Relaxed point defects in KPt4 (R-3m)

Each is one defect in a periodic cell, named by the atoms that it adds and removes. Nearby atoms may have rearranged, and its site needn't be the most stable one. Unless it was free, the lattice is the bulk crystal's, which may come from another functional.

One interstitial C atom (CK18Pt72), relaxed in r2SCAN with the lattice free:
91
Lattice="0 3.1183 -21.9239 0 -12.5953 21.9062 -8.2296 -17.3338 21.8974" pbc="T T T"
K -2.755 -4.732 -10.296
K -0.014 -0.014 -10.317
Pt -1.38 -2.386 -8.687
Pt -0.018 -3.116 -6.451
K -2.755 -4.772 -6.413
K -0.033 0.009 -6.409
Pt -0.006 -4.745 -4.363
Pt -4.144 -7.114 -4.311
Pt -1.367 -7.114 -4.311
Pt -1.389 -2.384 -4.3
K -5.499 -9.489 -2.171
Pt -2.755 -8.006 -2.185
Pt 0 -6.258 -2.185
K -2.755 -4.766 -2.169
K -0.012 -0.012 -2.153
Pt -0.023 -3.246 -2.15
Pt -4.121 -7.134 -0.063
Pt -1.389 -7.134 -0.063
Pt -6.866 -11.867 -0.046
Pt -2.755 -9.501 0.038
Pt -0.016 -4.757 0.043
Pt -5.474 -12.591 2.143
K -0.007 -9.503 2.125
Pt -2.755 -7.856 2.148
Pt -0.039 -6.414 2.112
Pt -2.755 -11.153 2.155
Pt -0.036 -3.114 2.161
Pt -5.506 -14.251 4.205
Pt -0.004 -4.774 4.223
Pt -4.141 -11.882 4.345
Pt -1.37 -11.882 4.345
Pt -2.755 -9.485 4.268
Pt -1.39 -7.128 4.311
Pt -8.063 -17.556 6.424
Pt -5.509 -15.762 6.399
K -2.755 -14.191 6.369
Pt -5.677 -12.817 6.433
Pt -2.755 -11.005 6.427
K -0.072 -9.544 6.371
Pt -0.001 -6.285 6.417
Pt -2.755 -7.879 6.487
Pt -4.289 -11.938 8.468
Pt -1.222 -11.938 8.468
Pt -6.808 -16.638 8.627
Pt -4.128 -16.545 8.634
Pt -2.755 -9.362 8.641
Pt -8.182 -19.008 8.67
Pt -5.558 -14.269 8.679
Pt -1.383 -7.068 8.652
C -2.755 -11.197 9.387
K -2.755 -14.15 10.291
K -0.04 -9.508 10.325
Pt -5.49 -15.796 10.948
Pt -0.02 -6.319 10.966
Pt -2.755 -10.998 11.275
K -5.497 -12.61 11.589
Pt -6.89 -19.704 13.218
Pt -6.85 -14.966 13.227
Pt -4.131 -14.982 13.219
Pt -5.516 -17.326 13.26
Pt -2.755 -12.62 13.371
Pt -4.169 -10.21 13.36
Pt -1.342 -10.21 13.36
Pt -5.569 -18.929 15.41
Pt -2.755 -14.297 15.399
Pt -5.492 -15.712 15.456
K -5.478 -12.586 15.497
Pt -2.755 -10.977 15.503
Pt -5.505 -17.34 17.543
Pt -2.755 -12.628 17.536
Pt -6.879 -19.707 17.605
Pt -6.861 -14.969 17.613
Pt -4.122 -14.98 17.606
Pt -5.511 -18.853 19.722
Pt -2.755 -14.126 19.732
Pt -5.488 -15.841 19.756
Pt -6.874 -19.724 21.869
Pt -5.495 -17.353 21.949
Pt -4.121 -14.979 21.883
Pt -1.39 -14.979 21.883
K -5.504 -22.099 24.031
Pt -5.472 -19.009 24.018
K -2.755 -17.357 24.043
Pt -6.888 -24.476 26.176
Pt -6.852 -19.737 26.185
Pt -4.121 -19.724 26.218
K -5.438 -22.139 28.277
Pt -6.933 -24.495 30.542
K -5.471 -22.103 32.231
Pt -8.224 -25.183 35.175
Pt -8.172 -26.786 37.325
